Relaxed structures from a DFT study of the C54 TiSi2(001) / 4 atomic planes of bcc Ta(110) / bcc Mo(110) junction

They can include metastable forms and reference structures, such as a clean host or a free molecule. Learned potentials proposed many of the starting structures, and made any amorphous part.

The stack (80 Mo, 58 Si, 60 Ta and 29 Ti atoms), relaxed in r2SCAN under constraints:
227
Lattice="8.2921 0 0 0.398 13.9583 0 0 0 43" pbc="T T F"
Si 3.506 1.136 6.504
Si 0.707 1.19 6.504
Ti 6.252 1.163 6.5
Ti 2.173 3.49 6.5
Si 4.919 3.516 6.504
Si 7.718 3.463 6.504
Si 0.84 5.843 6.504
Si 3.638 5.789 6.504
Ti 6.385 5.816 6.5
Ti 2.305 8.142 6.5
Si 7.851 8.115 6.504
Si 5.052 8.169 6.504
Si 3.771 10.442 6.504
Si 0.972 10.496 6.504
Ti 6.518 10.469 6.5
Ti 2.438 12.795 6.5
Si 5.185 12.822 6.504
Si 7.983 12.768 6.504
Ti 0 0 8.639
Si 2.747 0.027 8.635
Si 1.466 2.299 8.635
Ti 4.212 2.326 8.639
Si 6.959 2.353 8.635
Si 5.678 4.626 8.635
Ti 0.133 4.653 8.639
Si 2.879 4.68 8.635
Si 1.598 6.952 8.635
Ti 4.345 6.979 8.639
Si 7.092 7.006 8.635
Ti 0.265 9.306 8.639
Si 3.012 9.332 8.635
Si 5.811 9.279 8.635
Si 1.731 11.605 8.635
Ti 4.478 11.632 8.639
Si 7.224 11.659 8.635
Si 5.943 13.931 8.635
Ti 4.144 0.012 10.764
Si 6.891 0.041 10.788
Si 5.586 2.273 10.787
Ti 8.356 2.32 10.793
Si 2.837 2.372 10.775
Si 1.527 4.598 10.754
Ti 4.283 4.646 10.752
Si 7.019 4.662 10.781
Si 5.747 6.931 10.811
Ti 0.201 6.952 10.806
Si 2.955 7.029 10.767
Si 1.656 9.273 10.821
Ti 4.411 9.31 10.804
Si 7.158 9.339 10.808
Si 5.875 11.6 10.803
Si 3.074 11.687 10.808
Ti 8.622 11.651 10.804
Si 1.799 13.948 10.773
Si 4.912 1.138 12.929
Ti 2.177 1.189 12.897
Si 0.921 3.492 12.941
Si 3.489 3.533 12.886
Ti 6.244 3.464 12.911
Ti 2.215 5.832 12.853
Si 4.921 5.83 12.941
Si 3.912 12.793 12.934
Si 1.016 12.911 12.921
Si 7.477 1.162 12.975
Si 7.794 5.7 12.953
Si 3.723 8.087 12.958
Ti 6.44 8.127 12.962
Si 0.843 8.176 12.964
Si 7.961 10.434 12.957
Ti 2.369 10.488 12.972
Si 5.067 10.526 12.967
Ti 6.61 12.78 12.962
Ti 4.14 2.359 15.016
Si 3.594 5.052 15.008
Ti 6.353 5.432 15.045
Ti 2.248 7.966 15.048
Ti 6.498 10.455 15.034
Ti 2.436 13.162 14.973
Si 0.948 5.404 15.086
Si 5.121 13.625 15.147
Si 1.488 2.174 15.171
Si 7.722 7.906 15.223
Si 5.067 7.989 15.208
Si 3.679 10.566 15.238
Si 1.032 10.676 15.238
Si 8.021 13.317 15.16
Si 6.707 2.671 15.322
Ta 0.147 1.101 17.105
Ta 2.142 3.891 17.096
Ta 2.934 1.043 17.19
Ta 5.699 1.137 17.201
Ta 4.867 3.972 17.185
Ta 7.696 4.048 17.235
Ta 3.707 6.72 17.164
Ta 4.241 12.25 17.232
Ta 0.863 6.78 17.28
Ta 8.081 9.54 17.262
Ta 5.254 9.558 17.327
Ta 1.44 12.295 17.304
Ta 6.963 12.266 17.282
Ta 6.411 6.841 17.41
Ta 2.512 9.498 17.412
Ta 3.807 2.542 19.524
Ta 1.037 2.551 19.49
Ta 2.757 5.318 19.541
Ta 6.576 2.564 19.558
Ta 5.512 5.329 19.6
Ta 8.296 5.339 19.618
Ta 4.456 8.125 19.626
Ta 3.418 10.946 19.642
Ta 0.655 10.952 19.633
Ta 6.187 10.961 19.639
Ta 2.425 13.748 19.564
Ta 5.176 13.728 19.583
Ta 7.942 13.751 19.552
Ta 1.699 8.127 19.657
Ta 7.232 8.163 19.671
Ta 0.138 1.161 21.911
Ta 2.899 1.19 21.915
Ta 5.669 1.179 21.901
Ta 4.643 3.946 21.898
Ta 7.41 3.933 21.92
Ta 1.874 3.952 21.894
Ta 0.836 6.736 21.941
Ta 3.613 6.72 21.927
Ta 6.367 6.74 21.939
Ta 7.075 12.354 21.927
Ta 2.577 9.523 21.963
Ta 5.328 9.558 21.958
Ta 8.087 9.551 21.961
Ta 1.548 12.336 21.953
Ta 4.305 12.369 21.962
Ta 3.777 2.594 24.223
Ta 2.741 5.356 24.222
Ta 1.708 8.122 24.243
Ta 5.215 13.745 24.246
Ta 7.925 13.746 24.243
Ta 1.028 2.489 24.297
Ta 6.491 2.631 24.254
Ta 8.305 5.226 24.297
Ta 5.464 5.464 24.28
Ta 7.279 8.02 24.298
Ta 4.441 8.25 24.312
Ta 0.672 10.917 24.255
Ta 6.249 10.881 24.274
Ta 3.431 10.998 24.321
Ta 2.428 13.727 24.312
Mo 0.505 0.192 26.64
Mo 5.695 1.075 26.575
Mo 2.617 1.909 26.626
Mo 7.84 2.794 26.629
Mo 4.727 3.705 26.584
Mo 1.663 4.512 26.61
Mo 6.866 5.417 26.622
Mo 3.762 6.331 26.602
Mo 0.697 7.13 26.604
Mo 5.886 8.047 26.63
Mo 2.804 8.952 26.623
Mo 8.029 9.762 26.594
Mo 4.918 10.666 26.645
Mo 1.854 11.555 26.642
Mo 7.064 12.397 26.58
Mo 3.963 13.27 26.644
Mo 7.242 0.616 28.799
Mo 4.159 1.508 28.8
Mo 1.072 2.374 28.796
Mo 6.281 3.234 28.79
Mo 3.196 4.119 28.797
Mo 8.401 4.989 28.791
Mo 5.318 5.853 28.788
Mo 2.232 6.731 28.797
Mo 7.439 7.608 28.791
Mo 4.356 8.472 28.796
Mo 1.269 9.344 28.802
Mo 6.478 10.232 28.797
Mo 3.395 11.093 28.803
Mo 8.6 11.96 28.805
Mo 5.518 12.852 28.801
Mo 2.433 13.715 28.802
Mo 0.489 0.196 30.994
Mo 5.699 1.067 30.988
Mo 2.617 1.932 30.993
Mo 7.819 2.811 30.99
Mo 4.736 3.685 30.988
Mo 1.654 4.549 30.991
Mo 6.859 5.425 30.987
Mo 3.774 6.301 30.99
Mo 0.692 7.164 30.99
Mo 5.899 8.04 30.989
Mo 2.811 8.918 30.993
Mo 8.021 9.782 30.99
Mo 4.939 10.656 30.992
Mo 1.849 11.537 30.995
Mo 7.059 12.404 30.99
Mo 3.978 13.274 30.994
Mo 7.241 0.628 33.198
Mo 4.157 1.501 33.198
Mo 1.072 2.373 33.198
Mo 6.279 3.245 33.198
Mo 3.195 4.118 33.198
Mo 8.402 4.99 33.198
Mo 5.317 5.863 33.198
Mo 2.233 6.735 33.198
Mo 7.44 7.607 33.198
Mo 4.356 8.48 33.198
Mo 1.271 9.352 33.198
Mo 6.478 10.225 33.198
Mo 3.394 11.097 33.198
Mo 8.601 11.969 33.198
Mo 5.516 12.842 33.198
Mo 2.432 13.714 33.198
Mo 0.491 0.192 35.396
Mo 5.699 1.064 35.396
Mo 2.614 1.937 35.396
Mo 7.822 2.809 35.396
Mo 4.737 3.682 35.396
Mo 1.652 4.554 35.396
Mo 6.86 5.426 35.396
Mo 3.775 6.299 35.396
Mo 0.69 7.171 35.396
Mo 5.898 8.044 35.396
Mo 2.813 8.916 35.396
Mo 8.021 9.788 35.396
Mo 4.936 10.661 35.396
Mo 1.851 11.533 35.396
Mo 7.059 12.405 35.396
Mo 3.974 13.278 35.396

The stack (79 Mo, 60 Si, 60 Ta and 30 Ti atoms), relaxed in r2SCAN under constraints:
229
Lattice="8.2921 0 0 0.398 13.9583 0 0 0 43" pbc="T T F"
Si 3.506 1.136 6.504
Si 0.707 1.19 6.504
Ti 6.252 1.163 6.5
Ti 2.173 3.49 6.5
Si 4.919 3.516 6.504
Si 7.718 3.463 6.504
Si 0.84 5.843 6.504
Si 3.638 5.789 6.504
Ti 6.385 5.816 6.5
Ti 2.305 8.142 6.5
Si 7.851 8.115 6.504
Si 5.052 8.169 6.504
Si 3.771 10.442 6.504
Si 0.972 10.496 6.504
Ti 6.518 10.469 6.5
Ti 2.438 12.795 6.5
Si 5.185 12.822 6.504
Si 7.983 12.768 6.504
Ti 0 0 8.639
Si 2.747 0.027 8.635
Si 1.466 2.299 8.635
Ti 4.212 2.326 8.639
Si 6.959 2.353 8.635
Si 5.678 4.626 8.635
Ti 0.133 4.653 8.639
Si 2.879 4.68 8.635
Si 1.598 6.952 8.635
Ti 4.345 6.979 8.639
Si 7.092 7.006 8.635
Ti 0.265 9.306 8.639
Si 3.012 9.332 8.635
Si 5.811 9.279 8.635
Si 1.731 11.605 8.635
Ti 4.478 11.632 8.639
Si 7.224 11.659 8.635
Si 5.943 13.931 8.635
Ti 8.349 2.316 10.747
Ti 4.288 4.667 10.748
Si 6.876 0.014 10.785
Si 2.799 2.347 10.766
Si 5.608 2.278 10.767
Si 1.546 4.636 10.767
Si 7.029 4.705 10.769
Ti 0.212 6.997 10.771
Si 2.953 7.032 10.805
Si 5.76 6.965 10.788
Si 1.668 9.266 10.788
Ti 4.417 9.317 10.789
Si 7.149 9.352 10.813
Si 5.884 11.585 10.813
Ti 8.617 11.62 10.787
Si 3.074 11.671 10.787
Si 1.79 13.907 10.801
Ti 4.53 13.941 10.767
Si 0.748 3.522 12.826
Si 3.594 3.461 12.827
Si 7.647 1.138 12.882
Ti 2.082 1.176 12.935
Si 4.805 1.19 12.881
Ti 6.315 3.49 12.881
Ti 2.261 5.806 12.941
Si 4.988 5.843 12.893
Si 7.828 5.792 12.892
Si 3.763 8.113 12.938
Ti 2.369 10.471 12.916
Si 0.98 12.825 12.931
Ti 6.487 8.134 12.979
Si 0.916 8.159 12.966
Si 7.951 10.438 12.986
Si 5.078 10.504 12.986
Si 3.823 12.782 12.96
Ti 6.544 12.808 12.977
Ti 6.188 1.167 14.948
Ti 2.17 3.494 14.876
Si 7.7 3.449 15.008
Si 4.923 3.51 15.011
Ti 6.452 5.807 14.965
Ti 2.312 12.886 15.048
Si 0.656 1.345 15.133
Si 3.491 1.256 15.135
Ti 2.426 8.063 15.055
Si 3.66 10.439 15.115
Si 1.071 10.51 15.115
Ti 6.511 10.479 15.102
Si 3.687 5.639 15.15
Si 0.86 5.734 15.151
Si 5.255 8.149 15.245
Si 7.933 8.104 15.235
Si 7.785 12.8 15.242
Si 5.093 12.856 15.233
Ta 0.748 3.557 17.247
Ta 7.557 0.659 17.282
Ta 3.581 3.482 17.26
Ta 6.312 3.512 17.32
Ta 5.083 6.368 17.289
Ta 1.306 9.083 17.337
Ta 3.453 11.892 17.326
Ta 4.748 0.648 17.366
Ta 2.006 0.774 17.357
Ta 2.344 6.251 17.374
Ta 7.892 6.386 17.37
Ta 4.114 9.128 17.358
Ta 0.644 11.846 17.358
Ta 6.837 9.078 17.481
Ta 6.212 11.912 17.478
Ta 2.715 2.13 19.686
Ta 5.488 2.132 19.686
Ta 8.241 2.133 19.673
Ta 1.627 4.895 19.687
Ta 4.392 4.892 19.671
Ta 7.145 4.895 19.693
Ta 0.579 7.686 19.711
Ta 3.336 7.681 19.712
Ta 6.094 7.686 19.731
Ta 2.372 10.491 19.701
Ta 5.116 10.495 19.741
Ta 7.921 10.497 19.737
Ta 1.409 13.304 19.707
Ta 4.166 13.304 19.707
Ta 6.942 13.305 19.723
Ta 1.831 0.731 22.014
Ta 4.595 0.732 22.039
Ta 7.363 0.743 22.037
Ta 0.787 3.502 22.02
Ta 3.549 3.52 22.032
Ta 6.314 3.522 22.008
Ta 2.506 6.298 22.028
Ta 5.266 6.303 22.032
Ta 8.033 6.285 22.035
Ta 1.485 9.097 22.048
Ta 4.251 9.102 22.04
Ta 0.489 11.902 22.047
Ta 3.255 11.9 22.032
Ta 7.016 9.085 22.06
Ta 6.015 11.89 22.063
Ta 2.673 2.139 24.377
Ta 5.448 2.124 24.374
Ta 8.213 2.108 24.384
Ta 1.635 4.921 24.372
Ta 4.415 4.908 24.38
Ta 7.174 4.901 24.38
Ta 0.613 7.707 24.384
Ta 3.393 7.693 24.376
Ta 6.149 7.703 24.387
Ta 2.379 10.485 24.389
Ta 5.132 10.509 24.392
Ta 7.895 10.497 24.387
Ta 1.356 13.274 24.382
Ta 4.11 13.309 24.388
Ta 6.877 13.293 24.383
Mo 7.328 0.717 26.547
Mo 4.585 0.755 26.548
Mo 6.292 3.534 26.548
Mo 1.812 0.725 26.598
Mo 0.785 3.482 26.588
Mo 3.544 3.547 26.551
Mo 2.517 6.319 26.558
Mo 5.264 6.347 26.559
Mo 8.056 6.264 26.573
Mo 1.499 9.082 26.561
Mo 4.251 9.146 26.581
Mo 7.04 9.068 26.564
Mo 0.473 11.865 26.557
Mo 3.237 11.92 26.594
Mo 6.021 11.892 26.556
Mo 5.468 2.049 28.745
Mo 6.852 13.335 28.742
Mo 3.362 0.238 28.848
Mo 0.28 1.161 28.846
Mo 2.412 2.838 28.85
Mo 7.612 3.767 28.833
Mo 4.486 4.704 28.769
Mo 1.466 5.434 28.833
Mo 6.644 6.378 28.826
Mo 3.519 7.327 28.808
Mo 0.51 8.039 28.8
Mo 5.677 8.989 28.83
Mo 2.57 9.93 28.84
Mo 7.836 10.673 28.764
Mo 4.715 11.597 28.839
Mo 1.626 12.524 28.855
Mo 1.818 0.706 31.02
Mo 7.024 1.572 30.998
Mo 3.943 2.459 31.001
Mo 0.858 3.319 31.016
Mo 6.063 4.193 31
Mo 2.98 5.073 31.007
Mo 8.186 5.936 31.01
Mo 5.1 6.814 31.006
Mo 2.014 7.684 31.009
Mo 7.223 8.557 31.005
Mo 4.135 9.434 31.013
Mo 1.05 10.295 31.007
Mo 6.26 11.179 31
Mo 3.174 12.05 31.019
Mo 8.381 12.911 31.002
Mo 5.301 13.799 30.999
Mo 3.358 0.27 33.205
Mo 0.273 1.143 33.205
Mo 5.48 2.015 33.205
Mo 2.396 2.888 33.205
Mo 7.603 3.76 33.205
Mo 4.519 4.632 33.205
Mo 1.434 5.505 33.205
Mo 6.641 6.377 33.205
Mo 3.557 7.25 33.205
Mo 0.472 8.122 33.205
Mo 5.679 8.994 33.205
Mo 2.595 9.867 33.205
Mo 7.802 10.739 33.205
Mo 4.718 11.612 33.205
Mo 1.633 12.484 33.205
Mo 6.84 13.356 33.205
Mo 1.815 0.707 35.404
Mo 7.023 1.579 35.404
Mo 3.938 2.451 35.404
Mo 0.853 3.324 35.404
Mo 6.061 4.196 35.404
Mo 2.976 5.069 35.404
Mo 8.184 5.941 35.404
Mo 5.099 6.813 35.404
Mo 2.014 7.686 35.404
Mo 7.222 8.558 35.404
Mo 4.137 9.431 35.404
Mo 1.052 10.303 35.404
Mo 6.26 11.175 35.404
Mo 3.175 12.048 35.404
Mo 8.383 12.92 35.404
Mo 5.298 13.793 35.404

One of the parted halves (60 Si and 30 Ti atoms), relaxed in r2SCAN with the first 36 atoms held:
90
Lattice="8.2921 0 0 0.398 13.9583 0 0 0 43" pbc="T T F"
Si 3.506 1.136 6.504
Si 0.707 1.19 6.504
Ti 6.252 1.163 6.5
Ti 2.173 3.49 6.5
Si 4.919 3.516 6.504
Si 7.718 3.463 6.504
Si 0.84 5.843 6.504
Si 3.638 5.789 6.504
Ti 6.385 5.816 6.5
Ti 2.305 8.142 6.5
Si 7.851 8.115 6.504
Si 5.052 8.169 6.504
Si 3.771 10.442 6.504
Si 0.972 10.496 6.504
Ti 6.518 10.469 6.5
Ti 2.438 12.795 6.5
Si 5.185 12.822 6.504
Si 7.983 12.768 6.504
Ti 0 0 8.639
Si 2.747 0.027 8.635
Si 1.466 2.299 8.635
Ti 4.212 2.326 8.639
Si 6.959 2.353 8.635
Si 5.678 4.626 8.635
Ti 0.133 4.653 8.639
Si 2.879 4.68 8.635
Si 1.598 6.952 8.635
Ti 4.345 6.979 8.639
Si 7.092 7.006 8.635
Ti 0.265 9.306 8.639
Si 3.012 9.332 8.635
Si 5.811 9.279 8.635
Si 1.731 11.605 8.635
Ti 4.478 11.632 8.639
Si 7.224 11.659 8.635
Si 5.943 13.931 8.635
Ti 4.146 0 10.767
Si 6.88 0.03 10.779
Ti 0.067 2.326 10.766
Si 5.624 2.297 10.78
Si 2.8 2.355 10.776
Si 1.545 4.626 10.778
Ti 4.279 4.653 10.766
Si 7.012 4.68 10.779
Si 5.757 6.95 10.777
Ti 0.199 6.979 10.766
Si 2.933 7.009 10.778
Si 1.677 9.276 10.779
Ti 4.412 9.305 10.766
Si 7.145 9.334 10.777
Ti 0.331 11.632 10.766
Si 5.89 11.605 10.778
Si 3.065 11.66 10.779
Si 1.809 13.929 10.776
Si 7.656 1.139 12.902
Ti 2.106 1.163 12.945
Si 4.849 1.188 12.902
Si 0.774 3.515 12.898
Si 3.57 3.464 12.897
Si 4.985 5.841 12.898
Si 7.785 5.79 12.9
Si 3.708 8.118 12.901
Ti 6.451 8.142 12.947
Si 0.902 8.167 12.901
Si 7.916 10.444 12.898
Si 5.119 10.495 12.898
Si 1.039 12.82 12.899
Si 3.838 12.769 12.9
Ti 6.319 3.488 12.953
Ti 2.239 5.818 12.95
Ti 2.371 10.468 12.952
Ti 6.584 12.797 12.95
Si 3.586 1.141 15.049
Si 0.626 1.184 15.048
Ti 6.253 1.165 15.021
Ti 2.173 3.492 15.025
Si 4.816 3.508 15.041
Si 7.821 3.467 15.042
Si 0.745 5.841 15.045
Si 3.734 5.799 15.043
Ti 6.385 5.813 15.023
Ti 2.306 8.144 15.021
Si 7.935 8.12 15.048
Si 4.967 8.164 15.047
Si 3.871 10.447 15.042
Si 0.871 10.487 15.042
Ti 6.517 10.471 15.025
Ti 2.438 12.792 15.025
Si 5.091 12.821 15.045
Si 8.078 12.776 15.043

One of the parted halves (80 Mo and 60 Ta atoms), relaxed in r2SCAN with the first 32 atoms held:
140
Lattice="8.2921 0 0 0.398 13.9583 0 0 0 43" pbc="T T F"
Mo 0.385 0.87 33.309
Mo 5.592 1.742 33.309
Mo 2.507 2.614 33.309
Mo 7.715 3.487 33.309
Mo 4.63 4.359 33.309
Mo 1.545 5.232 33.309
Mo 6.753 6.104 33.309
Mo 3.668 6.976 33.309
Mo 0.584 7.849 33.309
Mo 5.791 8.721 33.309
Mo 2.706 9.594 33.309
Mo 7.914 10.466 33.309
Mo 4.829 11.338 33.309
Mo 1.744 12.211 33.309
Mo 6.952 13.083 33.309
Mo 3.867 13.956 33.309
Mo 1.927 0.433 35.508
Mo 7.134 1.306 35.508
Mo 4.05 2.178 35.508
Mo 0.965 3.051 35.508
Mo 6.172 3.923 35.508
Mo 3.088 4.795 35.508
Mo 8.295 5.668 35.508
Mo 5.211 6.54 35.508
Mo 2.126 7.413 35.508
Mo 7.333 8.285 35.508
Mo 4.249 9.157 35.508
Mo 1.164 10.03 35.508
Mo 6.371 10.902 35.508
Mo 3.287 11.775 35.508
Mo 8.494 12.647 35.508
Mo 5.41 13.519 35.508
Ta 1.827 0.696 17.444
Ta 0.797 3.485 17.448
Ta 6.332 3.498 17.448
Ta 5.305 6.288 17.446
Ta 4.278 9.077 17.447
Ta 3.252 11.865 17.446
Ta 4.589 0.689 17.456
Ta 7.36 0.711 17.455
Ta 3.565 3.491 17.453
Ta 2.542 6.294 17.456
Ta 8.064 6.274 17.457
Ta 1.518 9.091 17.462
Ta 7.036 9.061 17.464
Ta 0.493 11.882 17.462
Ta 6.013 11.852 17.462
Ta 2.696 2.102 19.689
Ta 5.463 2.088 19.69
Ta 8.225 2.095 19.7
Ta 1.67 4.894 19.689
Ta 4.437 4.881 19.69
Ta 7.2 4.888 19.7
Ta 0.644 7.684 19.695
Ta 3.409 7.675 19.697
Ta 6.175 7.68 19.705
Ta 2.382 10.469 19.703
Ta 5.149 10.473 19.704
Ta 7.912 10.471 19.699
Ta 1.356 13.261 19.703
Ta 4.122 13.266 19.697
Ta 6.887 13.258 19.696
Ta 1.835 0.701 22.033
Ta 4.594 0.692 22.039
Ta 0.811 3.483 22.04
Ta 3.567 3.492 22.026
Ta 6.323 3.499 22.04
Ta 2.54 6.292 22.039
Ta 5.299 6.281 22.034
Ta 4.276 9.073 22.032
Ta 3.256 11.87 22.032
Ta 7.348 0.717 22.052
Ta 8.078 6.265 22.054
Ta 1.511 9.093 22.06
Ta 7.049 9.054 22.066
Ta 6.02 11.849 22.06
Ta 0.482 11.888 22.064
Ta 8.228 2.111 24.345
Ta 7.197 4.871 24.345
Ta 5.496 1.981 24.408
Ta 2.655 2.218 24.392
Ta 4.478 4.769 24.391
Ta 1.639 5.002 24.409
Ta 3.452 7.611 24.375
Ta 6.162 7.648 24.353
Ta 0.628 7.744 24.426
Ta 2.412 10.472 24.362
Ta 5.118 10.476 24.364
Ta 7.912 10.469 24.432
Ta 6.905 13.194 24.424
Ta 1.368 13.294 24.351
Ta 4.078 13.338 24.378
Mo 1.916 0.464 26.7
Mo 7.146 1.262 26.727
Mo 4.056 2.17 26.732
Mo 0.952 3.094 26.711
Mo 6.186 3.879 26.71
Mo 3.081 4.802 26.733
Mo 8.284 5.71 26.728
Mo 5.222 6.509 26.699
Mo 2.111 7.421 26.748
Mo 7.333 8.312 26.748
Mo 4.253 9.147 26.693
Mo 3.282 11.785 26.693
Mo 8.496 12.617 26.747
Mo 5.425 13.508 26.747
Mo 1.154 10.022 26.757
Mo 6.383 10.907 26.757
Mo 0.387 0.875 28.91
Mo 5.59 1.745 28.903
Mo 2.509 2.61 28.899
Mo 7.715 3.486 28.907
Mo 4.628 4.363 28.899
Mo 1.547 5.228 28.903
Mo 6.751 6.097 28.91
Mo 3.667 6.985 28.905
Mo 0.584 7.845 28.912
Mo 5.789 8.71 28.915
Mo 2.707 9.604 28.913
Mo 7.914 10.466 28.915
Mo 4.829 11.327 28.913
Mo 1.747 12.22 28.915
Mo 6.951 13.086 28.911
Mo 3.869 13.947 28.904
Mo 1.926 0.439 31.1
Mo 7.136 1.302 31.102
Mo 4.049 2.179 31.098
Mo 0.964 3.056 31.1
Mo 6.174 3.917 31.1
Mo 3.089 4.794 31.099
Mo 8.293 5.671 31.103
Mo 5.211 6.534 31.1
Mo 2.129 7.408 31.103
Mo 7.331 8.289 31.106
Mo 4.249 9.155 31.101
Mo 1.167 10.025 31.106
Mo 6.369 10.907 31.106
Mo 3.287 11.777 31.101
Mo 8.497 12.643 31.105
Mo 5.407 13.523 31.102

One of the parted halves (60 Si, 60 Ta and 30 Ti atoms), relaxed in r2SCAN with the first 36 atoms held:
150
Lattice="8.2921 0 0 0.398 13.9583 0 0 0 43" pbc="T T F"
Si 3.506 1.136 6.504
Si 0.707 1.19 6.504
Ti 6.252 1.163 6.5
Ti 2.173 3.49 6.5
Si 4.919 3.516 6.504
Si 7.718 3.463 6.504
Si 0.84 5.843 6.504
Si 3.638 5.789 6.504
Ti 6.385 5.816 6.5
Ti 2.305 8.142 6.5
Si 7.851 8.115 6.504
Si 5.052 8.169 6.504
Si 3.771 10.442 6.504
Si 0.972 10.496 6.504
Ti 6.518 10.469 6.5
Ti 2.438 12.795 6.5
Si 5.185 12.822 6.504
Si 7.983 12.768 6.504
Ti 0 0 8.639
Si 2.747 0.027 8.635
Si 1.466 2.299 8.635
Ti 4.212 2.326 8.639
Si 6.959 2.353 8.635
Si 5.678 4.626 8.635
Ti 0.133 4.653 8.639
Si 2.879 4.68 8.635
Si 1.598 6.952 8.635
Ti 4.345 6.979 8.639
Si 7.092 7.006 8.635
Ti 0.265 9.306 8.639
Si 3.012 9.332 8.635
Si 5.811 9.279 8.635
Si 1.731 11.605 8.635
Ti 4.478 11.632 8.639
Si 7.224 11.659 8.635
Si 5.943 13.931 8.635
Ti 8.349 2.314 10.748
Ti 4.288 4.666 10.748
Si 6.877 0.015 10.787
Si 2.798 2.346 10.767
Si 5.608 2.277 10.768
Si 1.546 4.634 10.767
Si 7.029 4.704 10.769
Ti 0.212 6.997 10.77
Si 2.953 7.032 10.805
Si 5.76 6.965 10.788
Si 1.668 9.267 10.789
Ti 4.417 9.317 10.788
Si 7.15 9.353 10.814
Si 5.885 11.585 10.814
Ti 8.617 11.621 10.788
Si 3.075 11.671 10.788
Si 1.79 13.906 10.804
Ti 4.53 13.941 10.77
Si 0.748 3.521 12.827
Si 3.594 3.46 12.828
Si 7.647 1.138 12.888
Ti 2.083 1.175 12.938
Si 4.807 1.19 12.886
Ti 6.317 3.49 12.881
Ti 2.26 5.806 12.939
Si 4.988 5.843 12.89
Si 7.827 5.792 12.889
Si 3.761 8.113 12.937
Ti 2.371 10.47 12.917
Si 0.981 12.826 12.936
Ti 6.487 8.134 12.979
Si 0.916 8.159 12.965
Si 7.954 10.436 12.987
Si 5.079 10.504 12.987
Si 3.825 12.78 12.964
Ti 6.546 12.806 12.978
Ti 2.171 3.491 14.878
Ti 6.185 1.17 14.96
Si 4.926 3.52 15.008
Si 7.706 3.457 15.008
Ti 6.45 5.809 14.963
Si 0.658 1.342 15.14
Si 3.49 1.253 15.144
Si 3.684 5.639 15.144
Si 0.853 5.73 15.147
Ti 2.424 8.058 15.056
Si 3.664 10.433 15.118
Si 1.075 10.508 15.117
Ti 6.517 10.471 15.102
Ti 2.317 12.883 15.055
Si 5.254 8.145 15.248
Si 7.935 8.096 15.236
Si 5.098 12.846 15.235
Si 7.781 12.796 15.246
Ta 7.558 0.64 17.285
Ta 0.752 3.535 17.252
Ta 3.587 3.456 17.253
Ta 6.315 3.493 17.318
Ta 5.075 6.349 17.288
Ta 1.293 9.07 17.337
Ta 3.448 11.876 17.336
Ta 4.749 0.62 17.369
Ta 2.004 0.76 17.366
Ta 2.338 6.23 17.369
Ta 7.885 6.369 17.371
Ta 4.103 9.11 17.363
Ta 0.638 11.835 17.363
Ta 6.826 9.061 17.485
Ta 6.208 11.885 17.485
Ta 2.714 2.108 19.687
Ta 5.491 2.116 19.689
Ta 8.244 2.118 19.671
Ta 1.627 4.88 19.687
Ta 4.389 4.87 19.673
Ta 7.142 4.872 19.689
Ta 0.571 7.663 19.709
Ta 3.331 7.661 19.714
Ta 6.09 7.663 19.728
Ta 2.37 10.474 19.703
Ta 5.113 10.471 19.742
Ta 7.92 10.476 19.742
Ta 1.409 13.286 19.712
Ta 4.169 13.284 19.709
Ta 6.942 13.283 19.727
Ta 1.837 0.713 22.033
Ta 4.602 0.712 22.05
Ta 7.368 0.718 22.048
Ta 0.79 3.49 22.032
Ta 3.552 3.499 22.032
Ta 6.316 3.494 22.029
Ta 2.505 6.277 22.034
Ta 5.265 6.271 22.049
Ta 8.032 6.276 22.05
Ta 1.484 9.074 22.051
Ta 4.247 9.07 22.062
Ta 7.015 9.073 22.072
Ta 0.492 11.878 22.061
Ta 3.256 11.874 22.051
Ta 6.016 11.873 22.072
Ta 2.698 2.104 24.282
Ta 5.459 2.097 24.29
Ta 8.223 2.111 24.289
Ta 1.642 4.887 24.282
Ta 4.41 4.878 24.29
Ta 7.173 4.889 24.29
Ta 0.616 7.679 24.297
Ta 3.376 7.679 24.287
Ta 6.141 7.675 24.294
Ta 2.37 10.475 24.295
Ta 5.133 10.475 24.306
Ta 7.899 10.472 24.305
Ta 1.362 13.271 24.286
Ta 4.122 13.269 24.297
Ta 6.889 13.27 24.293
